Relaxed surfaces of PSi2Pt6 (I4/mmm)

Miller indices refer to the conventional cell with roughly a = 3.9 Å, c = 18.1 Å. A slab's termination, or an adsorbate's site, needn't be the most stable one. Unless it was free, the lattice is the bulk crystal's, which may come from another functional.

A (001) slab (2 P, 12 Pt and 4 Si atoms), relaxed in r2SCAN:
18
Lattice="5.5176 0 0 0 5.5176 0 0 0 23.3901" pbc="T T F"
P 0 0 7.478
Pt 1.405 1.403 8.685
Pt 4.112 1.403 8.685
Pt 1.405 4.115 8.685
Pt 4.112 4.115 8.685
Si 2.759 0 10.156
Si 0 2.759 10.153
Pt 1.377 1.379 11.695
Pt 4.14 1.379 11.695
Pt 1.377 4.138 11.695
Pt 4.14 4.138 11.695
Si 0 0 13.237
Si 2.759 2.759 13.234
Pt 1.405 1.356 14.705
Pt 4.112 1.356 14.705
Pt 1.405 4.161 14.705
Pt 4.112 4.161 14.705
P 0 2.759 15.912

A (001) slab with H added as an adsorbate (1 H, 2 P, 12 Pt and 4 Si atoms), relaxed in r2SCAN with the first 11 atoms held:
19
Lattice="5.5176 0 0 0 5.5176 0 0 0 23.3901" pbc="T T F"
P 0 0 6.228
Pt 1.405 1.403 7.435
Pt 4.112 1.403 7.435
Pt 1.405 4.115 7.435
Pt 4.112 4.115 7.435
Si 2.759 0 8.906
Si 0 2.759 8.903
Pt 1.377 1.379 10.445
Pt 4.14 1.379 10.445
Pt 1.377 4.138 10.445
Pt 4.14 4.138 10.445
Si 5.516 0 11.972
Si 2.757 2.759 11.968
Pt 1.39 1.373 13.486
Pt 4.126 1.375 13.483
Pt 1.39 4.145 13.486
Pt 4.126 4.143 13.483
H 2.783 0 13.844
P 0.002 2.759 14.757

A (001) slab with H added as an adsorbate (1 H, 2 P, 12 Pt and 4 Si atoms), relaxed in r2SCAN with the first 11 atoms held:
19
Lattice="5.5176 0 0 0 5.5176 0 0 0 23.3901" pbc="T T F"
P 0 0 6.228
Pt 1.405 1.403 7.435
Pt 4.112 1.403 7.435
Pt 1.405 4.115 7.435
Pt 4.112 4.115 7.435
Si 2.759 0 8.906
Si 0 2.759 8.903
Pt 1.377 1.379 10.445
Pt 4.14 1.379 10.445
Pt 1.377 4.138 10.445
Pt 4.14 4.138 10.445
Si 0 0 11.972
Si 2.759 2.758 11.964
Pt 1.421 1.344 13.467
Pt 4.097 1.344 13.467
Pt 1.42 4.172 13.466
Pt 4.098 4.172 13.467
P 0.001 2.758 14.563
H 0.002 2.759 15.977

A (001) slab with S added as an adsorbate (2 P, 12 Pt, 1 S and 4 Si atoms), relaxed in r2SCAN with the first 11 atoms held:
19
Lattice="5.5176 0 0 0 5.5176 0 0 0 23.3901" pbc="T T F"
P 0 0 6.228
Pt 1.405 1.403 7.435
Pt 4.112 1.403 7.435
Pt 1.405 4.115 7.435
Pt 4.112 4.115 7.435
Si 2.759 0 8.906
Si 0 2.759 8.903
Pt 1.377 1.379 10.445
Pt 4.14 1.379 10.445
Pt 1.377 4.138 10.445
Pt 4.14 4.138 10.445
Si 0 0 11.994
Si 2.759 2.758 11.996
Pt 1.408 1.349 13.466
Pt 4.11 1.349 13.467
Pt 1.408 4.166 13.466
Pt 4.11 4.167 13.466
P 0.001 2.758 14.676
S 0 2.757 16.596

A (001) slab with S added as an adsorbate (2 P, 12 Pt, 1 S and 4 Si atoms), relaxed in r2SCAN with the first 11 atoms held:
19
Lattice="5.5176 0 0 0 5.5176 0 0 0 23.3901" pbc="T T F"
P 0 0 6.228
Pt 1.405 1.403 7.435
Pt 4.112 1.403 7.435
Pt 1.405 4.115 7.435
Pt 4.112 4.115 7.435
Si 2.759 0 8.906
Si 0 2.759 8.903
Pt 1.377 1.379 10.445
Pt 4.14 1.379 10.445
Pt 1.377 4.138 10.445
Pt 4.14 4.138 10.445
Si 2.759 2.758 11.924
Si 0 5.517 11.931
Pt 1.391 1.372 13.47
Pt 4.127 1.372 13.47
Pt 1.39 4.142 13.47
Pt 4.127 4.142 13.47
P 0 2.757 14.802
S 2.759 5.515 14.962

A (001) slab (2 P, 12 Pt and 4 Si atoms), relaxed in HSE06+D4 with the first 11 atoms held:
18
Lattice="5.5176 0 0 0 5.5176 0 0 0 23.3901" pbc="T T F"
P 0 0 6.228
Pt 1.405 1.403 7.435
Pt 4.112 1.403 7.435
Pt 1.405 4.115 7.435
Pt 4.112 4.115 7.435
Si 2.759 0 8.906
Si 0 2.759 8.903
Pt 1.377 1.379 10.445
Pt 4.14 1.379 10.445
Pt 1.377 4.138 10.445
Pt 4.14 4.138 10.445
Si 0 0 11.948
Si 2.759 2.759 11.951
Pt 1.402 1.361 13.4
Pt 4.116 1.361 13.4
Pt 1.402 4.157 13.4
Pt 4.116 4.157 13.4
P 0 2.759 14.595

A (001) slab with H added as an adsorbate (1 H, 2 P, 12 Pt and 4 Si atoms), relaxed in HSE06+D4 with the first 11 atoms held:
19
Lattice="5.5176 0 0 0 5.5176 0 0 0 23.3901" pbc="T T F"
P 0 0 6.228
Pt 1.405 1.403 7.435
Pt 4.112 1.403 7.435
Pt 1.405 4.115 7.435
Pt 4.112 4.115 7.435
Si 2.759 0 8.906
Si 0 2.759 8.903
Pt 1.377 1.379 10.445
Pt 4.14 1.379 10.445
Pt 1.377 4.138 10.445
Pt 4.14 4.138 10.445
Si 0 0 11.934
Si 2.759 2.759 11.931
Pt 1.389 1.377 13.427
Pt 4.129 1.377 13.427
Pt 1.389 4.141 13.427
Pt 4.129 4.141 13.427
H 2.759 0 13.727
P 0 2.759 14.687

A (001) slab with S added as an adsorbate (2 P, 12 Pt, 1 S and 4 Si atoms), relaxed in HSE06+D4 with the first 11 atoms held:
19
Lattice="5.5176 0 0 0 5.5176 0 0 0 23.3901" pbc="T T F"
P 0 0 6.228
Pt 1.405 1.403 7.435
Pt 4.112 1.403 7.435
Pt 1.405 4.115 7.435
Pt 4.112 4.115 7.435
Si 2.759 0 8.906
Si 0 2.759 8.903
Pt 1.377 1.379 10.445
Pt 4.14 1.379 10.445
Pt 1.377 4.138 10.445
Pt 4.14 4.138 10.445
Si 0 0 11.886
Si 2.759 2.759 11.883
Pt 1.392 1.373 13.398
Pt 4.126 1.373 13.398
Pt 1.392 4.145 13.398
Pt 4.126 4.145 13.398
P 0 2.759 14.71
S 2.759 0 14.862

A (001) slab with S added as an adsorbate (2 P, 12 Pt, 1 S and 4 Si atoms), relaxed in HSE06+D4 with the first 11 atoms held:
19
Lattice="5.5176 0 0 0 5.5176 0 0 0 23.3901" pbc="T T F"
P 0 0 6.228
Pt 1.405 1.403 7.435
Pt 4.112 1.403 7.435
Pt 1.405 4.115 7.435
Pt 4.112 4.115 7.435
Si 2.759 0 8.906
Si 0 2.759 8.903
Pt 1.377 1.379 10.445
Pt 4.14 1.379 10.445
Pt 1.377 4.138 10.445
Pt 4.14 4.138 10.445
Si 0 0 11.958
Si 2.759 2.759 11.963
Pt 1.409 1.352 13.417
Pt 4.109 1.352 13.418
Pt 1.409 4.166 13.417
Pt 4.109 4.166 13.418
P 0.001 2.759 14.601
S 0 2.758 16.511
